Relaxed structures: Y3Ag2Al

One point defect at a time was put into Y3Ag2Al: Y-on-Al antisite; Al-on-Y antisite (next to 5 Ag, 3 Al and 6 Y); Ag vacancy. The perfect cell has 36 atoms. Its lattice was held, and the atoms relaxed.

A neutral Y-on-Al antisite in Y3Ag2Al (P-3m1), 36-atom cell, relaxed in r2SCAN:
{"group": "P-31m", "cell": {"a": 8.86, "c": 12.634}, "sites": [["Ag", "6k", 0, 0.3157, 0.148], ["Ag", "6k", 0, 0.336, 0.6474], ["Al", "1b", 0, 0, 0.5], ["Al", "2c", "1/3", "2/3", 0], ["Al", "2d", "1/3", "2/3", 0.5], ["Y", "1a", 0, 0, 0], ["Y", "2e", 0, 0, 0.2578], ["Y", "4h", "1/3", "2/3", 0.2518], ["Y", "6k", 0, 0.3337, 0.4096], ["Y", "6k", 0, 0.3479, 0.9039]]}

A neutral Y-on-Al antisite in Y3Ag2Al (P-3m1), 36-atom cell, relaxed in PBEsol:
{"group": "P-31m", "cell": {"a": 8.75, "c": 12.516}, "sites": [["Ag", "6k", 0, 0.3203, 0.6474], ["Ag", "6k", 0, 0.3369, 0.146], ["Al", "1a", 0, 0, 0], ["Al", "2c", "1/3", "2/3", 0], ["Al", "2d", "1/3", "2/3", 0.5], ["Y", "1b", 0, 0, 0.5], ["Y", "2e", 0, 0, 0.2436], ["Y", "4h", "1/3", "2/3", 0.2485], ["Y", "6k", 0, 0.3327, 0.9089], ["Y", "6k", 0, 0.3458, 0.4038]]}

A neutral Al-on-Y antisite (next to 5 Ag, 3 Al and 6 Y) in Y3Ag2Al (P-3m1), 36-atom cell, relaxed in r2SCAN:
{"group": "P31m", "cell": {"a": 8.86, "c": 12.634}, "sites": [["Ag", "1a", 0, 0, 0.3684], ["Ag", "1a", 0, 0, 0.9337], ["Ag", "2b", "1/3", "2/3", 0.4163], ["Ag", "2b", "1/3", "2/3", 0.8995], ["Ag", "3c", 0, 0.2989, 0.0974], ["Ag", "3c", 0, 0.3459, 0.5935], ["Al", "1a", 0, 0, 0.1527], ["Al", "3c", 0, 0.6582, 0.7517], ["Al", "3c", 0, 0.7009, 0.2447], ["Y", "1a", 0, 0, 0.6752], ["Y", "2b", "1/3", "2/3", 0.1636], ["Y", "2b", "1/3", "2/3", 0.6606], ["Y", "3c", 0, 0.3291, 0.839], ["Y", "3c", 0, 0.3473, 0.334], ["Y", "3c", 0, 0.66, 0.0036], ["Y", "3c", 0, 0.6825, 0.4995]]}

A neutral Al-on-Y antisite (next to 5 Ag, 3 Al and 6 Y) in Y3Ag2Al (P-3m1), 36-atom cell, relaxed in PBEsol:
{"group": "P31m", "cell": {"a": 8.75, "c": 12.516}, "sites": [["Ag", "1a", 0, 0, 0.0715], ["Ag", "1a", 0, 0, 0.6293], ["Ag", "2b", "1/3", "2/3", 0.1021], ["Ag", "2b", "1/3", "2/3", 0.5884], ["Ag", "3c", 0, 0.6581, 0.4028], ["Ag", "3c", 0, 0.6986, 0.9014], ["Al", "1a", 0, 0, 0.8476], ["Al", "3c", 0, 0.3033, 0.7544], ["Al", "3c", 0, 0.3402, 0.2484], ["Y", "1a", 0, 0, 0.3277], ["Y", "2b", "1/3", "2/3", 0.3405], ["Y", "2b", "1/3", "2/3", 0.8379], ["Y", "3c", 0, 0.3205, 0.5004], ["Y", "3c", 0, 0.3394, 0.9963], ["Y", "3c", 0, 0.6553, 0.6651], ["Y", "3c", 0, 0.6699, 0.1599]]}

A neutral Ag vacancy in Y3Ag2Al (P-3m1), 36-atom cell, relaxed in r2SCAN:
{"group": "P31m", "cell": {"a": 8.86, "c": 12.634}, "sites": [["Ag", "1a", 0, 0, 0.9003], ["Ag", "2b", "1/3", "2/3", 0.3987], ["Ag", "2b", "1/3", "2/3", 0.9019], ["Ag", "3c", 0, 0.3317, 0.5974], ["Ag", "3c", 0, 0.3322, 0.0998], ["Al", "3c", 0, 0.6611, 0.2511], ["Al", "3c", 0, 0.667, 0.7495], ["Y", "1a", 0, 0, 0.1703], ["Y", "1a", 0, 0, 0.6586], ["Y", "2b", "1/3", "2/3", 0.1593], ["Y", "2b", "1/3", "2/3", 0.6595], ["Y", "3c", 0, 0.3222, 0.3411], ["Y", "3c", 0, 0.3343, 0.8395], ["Y", "3c", 0, 0.6624, 0.4989], ["Y", "3c", 0, 0.6694, 0.0004]]}

A neutral Ag vacancy in Y3Ag2Al (P-3m1), 36-atom cell, relaxed in PBEsol:
{"group": "P31m", "cell": {"a": 8.75, "c": 12.516}, "sites": [["Ag", "1a", 0, 0, 0.1051], ["Ag", "2b", "1/3", "2/3", 0.1], ["Ag", "2b", "1/3", "2/3", 0.6049], ["Ag", "3c", 0, 0.6672, 0.8972], ["Ag", "3c", 0, 0.6683, 0.3998], ["Al", "3c", 0, 0.3316, 0.2506], ["Al", "3c", 0, 0.3414, 0.749], ["Y", "1a", 0, 0, 0.3451], ["Y", "1a", 0, 0, 0.8289], ["Y", "2b", "1/3", "2/3", 0.3415], ["Y", "2b", "1/3", "2/3", 0.8429], ["Y", "3c", 0, 0.3288, 0.9996], ["Y", "3c", 0, 0.3395, 0.5013], ["Y", "3c", 0, 0.6648, 0.1591], ["Y", "3c", 0, 0.6804, 0.6571]]}
